Relaxed point defects in CaZrO3 (Pnma)

Each is one defect in a periodic cell, named by the atoms that it adds and removes. Nearby atoms may have rearranged, and its site needn't be the most stable one. Unless it was free, the lattice is the bulk crystal's, which may come from another functional.

Zr in place of one Ca atom (Ca39O120Zr41, charge +2), relaxed in r2SCAN:
200
Lattice="5.7707 8.0132 -11.1569 5.7707 -8.0132 -11.1569 -11.5414 8.0132 -5.5785" pbc="T T T"
O 3.102 6.027 -25.719
Ca -0.296 5.978 -25.018
O 1.164 4.454 -23.986
O 1.134 7.55 -24.026
O 4.056 4.472 -23.429
O -1.756 7.554 -23.393
Ca 2.59 5.981 -22.372
Ca 8.922 2.003 -22.271
Zr -0.005 3.998 -22.311
Zr 5.775 4.01 -22.305
Zr -0.004 7.995 -22.34
Ca -2.603 10.014 -22.252
O 0.225 6.031 -21.736
O 7.534 0.433 -21.217
O 1.727 3.564 -21.21
O 7.534 3.573 -21.217
O 1.691 8.493 -21.214
O -1.18 8.538 -20.705
O -1.151 3.559 -20.609
O 4.612 3.56 -20.624
O 10.52 0.597 -20.469
O -2.642 6.012 -20.104
O 3.105 6.013 -20.113
Ca 0.304 2.002 -19.585
Ca 6.048 2.002 -19.594
Ca 0.291 10.015 -19.59
Zr -2.881 12.002 -19.551
Zr 2.881 -0.001 -19.514
Zr 8.642 0.003 -19.495
Zr -2.87 4.001 -19.513
Zr 2.882 4.007 -19.514
Zr -2.882 8.029 -19.55
Zr 2.874 8.018 -19.525
Ca -0.288 6.004 -19.444
O -3.119 2.002 -18.913
O 2.648 2.003 -18.928
O 8.368 2.003 -18.926
O -3.129 10.016 -18.93
O 6.931 -0.455 -18.428
O 1.142 -0.442 -18.41
O -4.608 4.446 -18.362
O 1.143 4.447 -18.409
O 6.931 4.463 -18.427
O -4.598 7.555 -18.417
O 1.153 7.555 -18.423
O -4.597 12.478 -18.417
O -1.706 7.584 -17.873
O 4.036 -0.465 -17.835
O -1.754 4.464 -17.805
O 4.037 4.472 -17.836
O -0.247 2.002 -17.321
O 5.517 2.003 -17.331
O -0.221 10.015 -17.313
Ca 2.587 -2.009 -16.802
Ca 8.35 -2.015 -16.796
Ca 2.587 6.014 -16.801
Ca -3.173 6.088 -16.849
Zr -0.012 -0.001 -16.726
Zr 5.758 0.003 -16.733
Zr -0.012 4.006 -16.726
Zr 5.758 4.002 -16.733
Zr 0.008 8.014 -16.734
Ca -2.581 10.016 -16.666
Ca -2.589 2.001 -16.64
Ca 3.167 2.002 -16.649
O 0.23 -2.002 -16.133
O 6.004 -1.999 -16.139
O -5.518 5.986 -16.124
O 0.23 6.007 -16.133
O 6.004 6.004 -16.139
O -5.518 14.046 -16.124
O 7.498 -4.453 -15.609
O 1.707 0.457 -15.609
O 7.486 0.46 -15.635
O 1.707 3.547 -15.609
O 7.486 3.543 -15.636
O -4.033 8.455 -15.638
O 1.74 8.457 -15.626
O -4.034 11.576 -15.639
O -4.186 0.635 -15.473
O -4.184 3.372 -15.477
O -1.213 3.512 -15.05
O -1.212 0.49 -15.05
O 4.605 0.451 -15.048
O 4.604 3.553 -15.049
O -1.157 8.454 -15.047
O -1.158 11.576 -15.049
O -2.668 5.99 -14.561
O 3.13 -2.008 -14.519
O 3.13 6.013 -14.519
Zr -5.388 2.007 -14.124
Ca 0.314 2.002 -14.031
Ca 6.06 2.002 -14.02
Ca -5.477 10.017 -14.024
Ca 0.292 10.016 -14.014
Zr 2.884 -4.008 -13.944
Ca -0.287 -2.028 -13.866
Ca 5.482 -1.995 -13.878
Zr -2.873 -0.037 -13.923
Zr 2.881 -0.001 -13.932
Zr -2.871 4.042 -13.924
Zr 2.882 4.006 -13.933
Ca -6.068 6.038 -13.861
Ca -0.286 6.035 -13.866
Ca 5.483 6.002 -13.878
Zr -2.886 8.017 -13.943
Zr 2.884 8.014 -13.943
Zr -2.885 12.014 -13.944
O -3.117 10.016 -13.352
O -3.321 2.002 -13.317
O 2.656 2.003 -13.333
O -4.642 4.458 -12.877
O 1.16 -3.554 -12.837
O 1.142 -0.456 -12.841
O 1.143 4.462 -12.84
O -4.608 7.562 -12.83
O 1.16 7.561 -12.837
O 4.048 -0.47 -12.255
O 4.049 4.477 -12.256
O -1.715 7.548 -12.272
O -7.501 7.56 -12.257
O -7.5 12.473 -12.258
O 4.01 -3.595 -12.181
O -1.764 -0.434 -12.246
O -1.765 4.439 -12.246
O -7.526 4.467 -12.238
O 4.01 7.602 -12.18
O -5.972 2.002 -12.103
O -0.262 2.003 -11.771
O 5.511 -6.01 -11.739
O 5.536 2.003 -11.739
O -6.016 10.015 -11.745
O -0.227 10.016 -11.733
Zr 5.754 -3.997 -11.167
Ca 2.563 -1.999 -11.228
Zr -0.003 0.01 -11.151
Zr 5.767 -0.004 -11.156
Zr -5.775 4.023 -11.184
Zr -0.003 3.995 -11.151
Zr 5.767 4.009 -11.156
Ca -3.178 6.039 -11.213
Ca 2.564 6.004 -11.228
Zr -5.775 8.02 -11.155
Zr 5.753 8.003 -11.166
Ca -2.599 2.002 -11.065
Ca 3.186 2.003 -11.063
Zr 0.004 8.009 -11.148
Ca -8.377 10.015 -11.084
Ca -2.585 10.016 -11.068
O 0.219 -1.996 -10.56
O -5.545 5.987 -10.581
O 0.219 6.002 -10.56
O 1.724 0.446 -10.054
O -4.079 3.528 -10.059
O 1.724 3.56 -10.054
O -4.043 8.453 -10.053
O -6.951 3.477 -9.551
O 4.62 0.443 -9.465
O -1.17 0.463 -9.473
O -1.17 3.542 -9.473
O 4.62 3.564 -9.466
O -6.92 8.457 -9.452
O -1.159 8.458 -9.467
O 4.749 -4.601 -9.314
O 3.157 -2.028 -8.974
O -2.665 6.006 -8.955
O 3.158 6.035 -8.974
O -8.412 6.006 -8.947
Zr 2.883 -0.009 -8.365
Ca 0.292 2.002 -8.426
Zr -2.896 4 -8.368
Zr 2.883 4.015 -8.365
Zr -8.641 8.017 -8.356
Zr 2.87 -4.011 -8.338
Ca -0.313 -1.997 -8.286
Ca -6.058 6.016 -8.288
Ca -0.313 6.002 -8.286
O -3.132 2.003 -7.769
O 2.656 2.003 -7.788
O 1.16 -0.457 -7.257
O -4.617 4.464 -7.266
O 1.161 4.464 -7.256
O -10.379 7.573 -7.203
O -1.734 -0.44 -6.679
O -7.475 4.434 -6.718
O -1.733 4.446 -6.68
O -7.525 7.555 -6.648
O -0.228 2.002 -6.149
Ca -8.943 5.93 -5.693
Ca 2.579 -1.993 -5.64
Zr -0.004 -0.005 -5.569
Zr -5.762 4.004 -5.578
Zr -0.004 4.01 -5.569
Ca -2.586 2.003 -5.503
O 1.727 0.444 -4.452
O -4.03 3.561 -4.47
O -1.139 0.435 -3.86
O -1.14 3.57 -3.862
Ca 0.306 2.003 -2.86
O -3.129 2.003 -2.205

One Ca vacancy (Ca39O120Zr40, charge -2), relaxed in r2SCAN:
199
Lattice="5.7707 8.0132 -11.1569 5.7707 -8.0132 -11.1569 -11.5414 8.0132 -5.5785" pbc="T T T"
O 3.131 5.999 -25.682
Ca -0.313 5.999 -25.027
O 1.141 4.427 -24.014
O 1.221 7.431 -23.95
O 4.035 4.454 -23.411
O -1.711 7.548 -23.426
Ca 2.582 6.027 -22.413
Zr 0.022 8.035 -22.362
Zr -0.004 4.015 -22.306
Zr 5.772 4.002 -22.316
Ca 8.981 2.003 -22.213
Ca -2.57 10.016 -22.214
O 0.239 5.995 -21.708
O 7.474 0.474 -21.194
O 1.727 3.538 -21.208
O 7.473 3.531 -21.194
O 1.755 8.454 -21.222
O 10.284 0.36 -20.733
O -1.164 3.541 -20.632
O 4.61 3.545 -20.631
O -1.141 8.402 -20.603
O -2.664 6.004 -20.132
O 3.134 6.005 -20.128
Ca 0.296 10.016 -19.663
Ca 0.291 2.002 -19.602
Ca 6.07 2.002 -19.601
Zr 8.682 0.026 -19.521
Zr -2.902 4.009 -19.523
Zr 2.882 4.006 -19.528
Ca -0.308 6.013 -19.464
Zr -2.876 8 -19.519
Zr 2.887 8.007 -19.531
Zr -2.876 12.031 -19.519
O -3.121 2.002 -18.926
O 2.647 2.002 -18.923
O 8.385 2.003 -18.897
O -3.106 10.016 -18.934
O -4.624 4.454 -18.451
O 1.166 -0.467 -18.425
O 6.925 -0.466 -18.409
O 1.166 4.472 -18.425
O 6.925 4.472 -18.409
O 1.161 7.549 -18.425
O -4.621 7.56 -18.425
O -4.62 12.472 -18.424
O -1.704 4.466 -17.868
O 4.045 -0.456 -17.839
O 4.045 4.461 -17.839
O -1.738 7.542 -17.822
O -0.241 10.015 -17.365
O -0.23 2.002 -17.327
O 5.53 2.002 -17.325
Ca 2.582 -2.004 -16.817
Ca 8.359 -2 -16.825
Ca -3.188 5.954 -16.784
Ca 2.582 6.009 -16.817
Zr -5.742 0.04 -16.683
Zr -0.001 -0.009 -16.73
Zr 5.778 -0.004 -16.734
Ca -2.563 2.003 -16.663
Ca 3.191 2.002 -16.656
Zr -5.742 3.965 -16.684
Zr -0.001 4.013 -16.73
Zr 5.778 4.008 -16.734
Zr -5.764 8.01 -16.735
Zr 0.002 8.015 -16.741
Ca -2.585 10.016 -16.655
Zr -5.764 12.022 -16.734
O 0.245 -2.011 -16.139
O 6.007 -2.009 -16.131
O -5.543 6.016 -16.139
O 0.245 6.015 -16.139
O 6.007 6.014 -16.131
O -5.542 14.016 -16.139
O -3.905 0.308 -15.763
O -3.905 3.697 -15.763
O 7.496 -4.475 -15.644
O 1.74 0.45 -15.641
O 7.505 0.456 -15.63
O 7.504 3.549 -15.629
O 1.739 3.554 -15.641
O -4.041 8.474 -15.637
O 1.727 8.476 -15.637
O -4.041 11.557 -15.637
O -1.139 0.42 -15.051
O -1.139 3.583 -15.051
O -1.155 8.48 -15.06
O -1.155 11.551 -15.06
O 4.617 0.461 -15.045
O 4.616 3.544 -15.045
O 3.124 -2.003 -14.554
O 3.124 6.008 -14.554
O -2.639 6.019 -14.524
Ca 0.253 2.001 -14.012
Ca 6.086 2.002 -14.024
Zr -2.885 8.005 -13.953
Ca -5.459 10.016 -14.01
Ca 0.304 10.015 -14.029
Zr -2.886 12.026 -13.953
Zr 2.892 -4.006 -13.939
Ca -0.329 -1.97 -13.871
Zr -2.956 0.042 -13.95
Zr 2.884 -0.002 -13.949
Zr -2.956 3.962 -13.95
Zr 2.884 4.007 -13.949
Ca -6.084 6.019 -13.87
Ca -0.329 5.975 -13.871
Zr 2.892 8.011 -13.939
Ca 5.467 -2.022 -13.846
Ca 5.468 6.027 -13.846
O -2.96 2.002 -13.35
O 2.636 2.002 -13.354
O -3.113 10.016 -13.354
O -4.63 7.591 -12.858
O 1.157 -3.546 -12.844
O 1.165 -0.462 -12.843
O 1.166 4.467 -12.842
O -4.55 4.586 -12.794
O 1.157 7.55 -12.845
O 4.079 -3.54 -12.308
O -1.703 -0.456 -12.28
O 4.037 -0.455 -12.256
O -7.482 4.47 -12.269
O -1.703 4.461 -12.28
O 4.038 4.46 -12.257
O 4.079 7.546 -12.307
O -7.507 7.562 -12.257
O -1.736 7.564 -12.254
O -7.506 12.47 -12.257
O 5.552 -6.011 -11.764
O 5.528 2.003 -11.761
O -0.241 10.015 -11.765
O -0.209 2.002 -11.729
O -6.009 10.016 -11.75
O -6.017 2.002 -11.553
Ca -3.189 5.991 -11.256
Ca 2.62 -2.031 -11.215
Zr 0.002 -0.013 -11.165
Zr -5.749 3.983 -11.205
Zr 0.002 4.018 -11.165
Ca 2.62 6.037 -11.215
Zr 0.002 8.016 -11.159
Ca -2.559 2.003 -11.078
Ca 3.184 2.003 -11.083
Zr -5.775 8.003 -11.149
Ca -8.34 10.016 -11.074
Ca -2.586 10.016 -11.091
O 0.251 -2.011 -10.559
O -5.532 6.022 -10.552
O 0.251 6.015 -10.559
O 1.733 0.459 -10.053
O 1.732 3.545 -10.052
O -4.017 3.564 -10.064
O -4.043 8.479 -10.052
O 4.512 -4.367 -9.577
O -1.15 0.449 -9.471
O 4.614 0.455 -9.467
O -1.15 3.556 -9.471
O 4.614 3.55 -9.467
O -6.934 8.476 -9.475
O -1.16 8.472 -9.473
O -6.913 3.616 -9.447
O -8.435 6.014 -8.975
O -2.637 6.013 -8.971
O 3.091 -1.994 -8.934
O 3.091 5.999 -8.934
Ca 0.302 2.002 -8.459
Zr 2.911 -4.034 -8.364
Zr 2.88 0.001 -8.368
Zr -2.884 4.011 -8.374
Zr 2.88 4.004 -8.368
Zr -8.673 8.009 -8.366
Zr -2.888 8.012 -8.371
Ca -0.289 -2.008 -8.294
Ca -6.079 6.005 -8.307
Ca -0.289 6.014 -8.294
O -3.124 2.002 -7.782
O 2.637 2.002 -7.759
O 1.147 -0.451 -7.266
O -4.609 4.47 -7.268
O 1.147 4.456 -7.266
O -10.395 7.564 -7.295
O -1.73 -0.464 -6.684
O -7.508 4.476 -6.666
O -1.73 4.47 -6.684
O -7.474 7.552 -6.712
O -0.247 2.002 -6.192
Ca 2.588 -2.008 -5.668
Zr -0.003 0.003 -5.581
Zr -5.769 4.002 -5.584
Zr -0.003 4.002 -5.581
Ca -8.958 6.065 -5.628
Ca -2.587 2.002 -5.505
O 1.726 0.465 -4.487
O -4.045 3.541 -4.479
O -1.168 0.473 -3.911
O -1.169 3.531 -3.912
Ca 0.296 2.002 -2.861
O -3.125 2.002 -2.181

Ca in place of one Zr atom (Ca41O120Zr39, charge -2), relaxed in r2SCAN:
200
Lattice="5.7707 8.0132 -11.1569 5.7707 -8.0132 -11.1569 -11.5414 8.0132 -5.5785" pbc="T T T"
O 3.146 5.998 -25.69
Ca -0.287 6.037 -25.038
O 1.16 4.466 -24.003
O 1.175 7.553 -23.978
O 4.045 4.443 -23.411
O -1.75 7.554 -23.364
Ca 2.588 6.008 -22.407
Zr 0.004 4.009 -22.319
Zr 5.782 4.002 -22.312
Zr -0.002 8.014 -22.318
Ca 9.002 1.916 -22.233
Ca -2.579 10.018 -22.218
O 0.249 6.008 -21.714
O 7.472 0.439 -21.193
O 1.731 3.545 -21.209
O 7.512 3.522 -21.217
O 1.728 8.479 -21.202
O -1.149 3.558 -20.628
O 4.619 3.551 -20.623
O -1.146 8.47 -20.618
O 10.316 0.551 -20.497
O -2.639 6.015 -20.139
O 3.122 6.01 -20.129
Ca 0.295 1.998 -19.606
Ca 6.065 1.988 -19.597
Ca 0.303 10.016 -19.606
Zr 8.676 0.02 -19.509
Zr -2.893 4.012 -19.526
Zr 2.888 4.007 -19.528
Ca -0.308 6.006 -19.452
Zr -2.884 8.012 -19.528
Zr -2.883 12.038 -19.521
O -3.126 2.01 -18.952
O 2.647 2.005 -18.927
O 8.358 2.02 -18.878
O -3.105 10.018 -18.942
O 1.166 -0.459 -18.419
O 6.898 -0.466 -18.398
O -4.586 4.52 -18.417
O 1.16 4.466 -18.423
O 6.921 4.48 -18.417
O -4.613 7.568 -18.429
O 1.151 7.554 -18.433
O -4.626 12.434 -18.442
O 4.034 -0.451 -17.834
O -1.723 4.466 -17.846
O 4.04 4.466 -17.84
O -1.74 7.552 -17.841
O -0.234 2.005 -17.332
O 5.521 2.007 -17.328
O -0.252 10.022 -17.346
Ca 2.581 -2.004 -16.812
Ca 8.338 -2.011 -16.82
Ca -3.199 6.004 -16.808
Ca 2.576 6.015 -16.828
Zr 0.003 0.001 -16.729
Zr 5.77 0.003 -16.733
Ca -2.593 2.007 -16.677
Ca 3.191 2.008 -16.654
Zr -0.001 4.005 -16.736
Zr 5.773 4.013 -16.73
Zr -0.001 8.018 -16.74
Ca -2.59 9.995 -16.668
Zr -5.754 12.025 -16.711
O 0.243 -2.003 -16.14
O 5.997 -2.005 -16.129
O -5.528 6.037 -16.131
O 0.231 6.01 -16.146
O 6.003 6.012 -16.126
O -5.46 13.882 -16.051
O 1.704 8.488 -15.668
O 7.504 -4.45 -15.643
O -3.899 0.498 -15.583
O 1.749 0.457 -15.644
O 7.497 0.462 -15.63
O 1.721 3.542 -15.634
O -4.036 3.567 -15.633
O 7.501 3.556 -15.637
O -4.036 8.46 -15.632
O -4.041 11.466 -15.604
O 4.605 3.539 -15.056
O -1.167 8.47 -15.06
O -1.153 11.552 -15.051
O -1.084 0.428 -15.007
O 4.621 0.462 -15.033
O -1.151 3.554 -15.047
O 3.115 -1.994 -14.558
O 3.093 5.995 -14.582
O -2.639 6.008 -14.54
Ca -5.447 1.99 -14.064
Zr -2.871 0.01 -13.956
Ca 0.312 2.012 -14.014
Ca 6.078 2.018 -14.005
Ca -5.459 10.002 -14.03
Ca 0.299 10.004 -14.025
Zr -2.887 12.015 -13.958
Zr 2.886 -4.002 -13.933
Ca -0.3 -1.99 -13.866
Ca 5.459 -1.987 -13.862
Zr 2.889 0.003 -13.949
Zr -2.889 4 -13.945
Zr 2.888 4.014 -13.948
Ca -6.079 5.996 -13.887
Ca -0.312 6.001 -13.878
Zr -2.889 8.011 -13.943
Zr 2.87 8.003 -13.935
Ca 5.445 6.026 -13.827
O 2.639 2.005 -13.352
O -3.094 2.018 -13.31
O -3.115 10.007 -13.334
O -4.621 7.551 -12.859
O 1.084 7.586 -12.885
O 1.153 -3.539 -12.841
O 1.167 -0.457 -12.832
O -4.606 4.474 -12.836
O 1.15 4.46 -12.845
O 4.04 -3.453 -12.287
O 4.036 -0.446 -12.26
O 4.035 4.445 -12.258
O -7.502 4.458 -12.254
O -1.722 4.471 -12.258
O 3.9 7.512 -12.311
O -7.497 7.552 -12.262
O -1.705 -0.474 -12.223
O -1.75 7.556 -12.248
O -7.504 12.465 -12.25
O 5.459 -5.868 -11.84
O -6.004 2.001 -11.766
O 5.528 1.977 -11.761
O -5.997 10.019 -11.763
O -0.243 10.017 -11.752
O -0.232 2.004 -11.746
Zr 5.754 -4.011 -11.181
Ca 2.589 -1.982 -11.224
Zr 0.001 -0.004 -11.152
Zr 5.771 0 -11.157
Zr -5.774 4.001 -11.161
Zr 0 4.009 -11.156
Ca -3.191 6.005 -11.238
Ca 2.592 6.005 -11.215
Zr -5.77 8.011 -11.16
Zr -0.004 8.012 -11.163
Ca -2.576 1.999 -11.064
Ca 3.199 2.01 -11.084
Ca -8.338 10.025 -11.072
Ca -2.581 10.017 -11.08
O -5.521 6.006 -10.564
O 0.233 6.009 -10.559
O 0.251 -2.009 -10.546
O 1.739 0.462 -10.051
O -4.041 3.547 -10.051
O -4.035 8.465 -10.058
O 1.723 3.549 -10.046
O 4.613 0.446 -9.463
O -1.151 0.46 -9.459
O -6.922 3.534 -9.474
O -1.16 3.548 -9.469
O 4.585 3.495 -9.474
O -6.899 8.48 -9.494
O -1.167 8.472 -9.473
O 4.626 -4.418 -9.449
O -8.359 5.994 -9.013
O -2.647 6.008 -8.964
O 3.104 -2.004 -8.949
O 3.125 6.004 -8.941
Zr 2.882 -4.024 -8.37
Zr -2.886 0 -8.368
Zr 2.883 0.002 -8.364
Ca 0.307 2.007 -8.44
Zr -2.888 4.006 -8.364
Zr 2.892 4.002 -8.366
Zr -8.676 7.993 -8.383
Zr -2.886 8.013 -8.368
Ca -0.303 -2.002 -8.286
Ca -6.065 6.024 -8.295
Ca -0.296 6.015 -8.285
O -3.123 2.004 -7.763
O 2.639 2 -7.753
O -10.319 7.468 -7.398
O 1.145 -0.456 -7.274
O -4.619 4.463 -7.269
O 1.149 4.457 -7.263
O -1.728 -0.465 -6.69
O -7.512 4.492 -6.674
O -1.731 4.469 -6.682
O -7.474 7.576 -6.698
O -0.25 2.006 -6.178
Ca 2.578 -2.003 -5.674
Ca -9.002 6.099 -5.657
Zr 0.001 0 -5.575
Zr -5.783 4.011 -5.58
Zr -0.005 4.005 -5.572
Ca -2.589 2.006 -5.485
O 1.75 0.459 -4.529
O -4.045 3.57 -4.481
O -1.176 0.46 -3.914
O -1.16 3.547 -3.889
Ca 0.286 1.973 -2.852
O -3.146 2.015 -2.201
Ca -0.001 0 0.001
